Relaxed surfaces of MgCuInTe3 (I-42d)

Miller indices refer to the conventional cell with roughly a = 6.3 Å, c = 37.8 Å. A slab's termination, or an adsorbate's site, needn't be the most stable one. Unless it was free, the lattice is the bulk crystal's, which may come from another functional.

A (112) slab (12 Cu, 12 In, 12 Mg and 36 Te atoms), relaxed in r2SCAN+rVV10 with the first 32 atoms held:
72
Lattice="8.8693 0 0 0 19.416 0 0 0 27.8123" pbc="T T F"
Mg 2.217 7.682 11.487
Mg 6.652 7.682 11.487
Mg 0 17.39 11.487
Mg 4.435 17.39 11.487
Te 0.002 9.333 11.727
Te 6.65 19.041 11.727
Te 4.433 9.268 12.007
Te 2.219 18.976 12.007
Cu 0 4.044 12.912
In 4.435 4.07 12.918
In 2.217 13.778 12.918
Cu 6.652 13.752 12.912
Te 2.073 5.558 13.265
Te 6.796 5.557 13.268
Te 4.579 15.266 13.265
Te 8.725 15.265 13.268
Cu 2.217 0.599 14.381
In 6.652 0.573 14.375
In 0 10.281 14.375
Cu 4.435 10.307 14.381
Te 0.14 2.101 14.589
Te 6.512 11.809 14.589
Te 4.294 2.037 14.862
Te 2.357 11.745 14.862
Mg 2.217 6.669 15.805
Mg 6.652 6.669 15.805
Mg 0 16.377 15.805
Mg 4.435 16.377 15.805
Te 4.437 8.321 16.044
Te 2.215 18.028 16.044
Te 8.867 8.255 16.325
Te 6.654 17.963 16.325
Te 6.667 0.959 7.329
Te 2.218 0.885 7.397
In 6.67 14.557 7.602
Mg 8.804 18.849 7.886
Mg 4.518 18.861 7.861
Te 2.36 6.727 8.86
Te 6.53 6.75 8.861
Te 8.865 16.326 8.924
Te 4.509 16.354 8.92
In 0.008 5.393 9.32
Cu 2.26 15.33 9.257
Cu 4.444 5.417 9.388
Cu 6.654 1.439 9.841
In 2.248 1.634 10.074
Te 2.141 12.931 10.183
Te 4.647 3.084 10.313
Te 6.9 13.066 10.395
Te 8.678 2.947 10.6
Cu 0.035 11.629 10.704
In 4.603 11.653 10.661
In 8.817 3.149 17.219
Cu 2.152 12.94 17.172
In 6.65 12.959 17.201
Cu 4.422 2.898 17.313
Te 2.375 4.551 17.607
Te 6.462 4.606 17.658
Te 4.259 14.337 17.739
Te 0.115 14.405 17.75
Cu 6.687 0.227 18.202
In 2.397 0.271 18.246
Cu 0.074 9.511 18.642
In 4.395 9.597 18.612
Te 2.057 11.106 18.988
Te 6.82 10.936 19.128
Te 8.807 1.167 19.208
Te 4.687 1.265 19.275
Mg 2.239 6.438 19.625
Mg 6.832 6.593 19.579
Te 4.505 7.583 20.604
Te 0.143 7.808 20.599
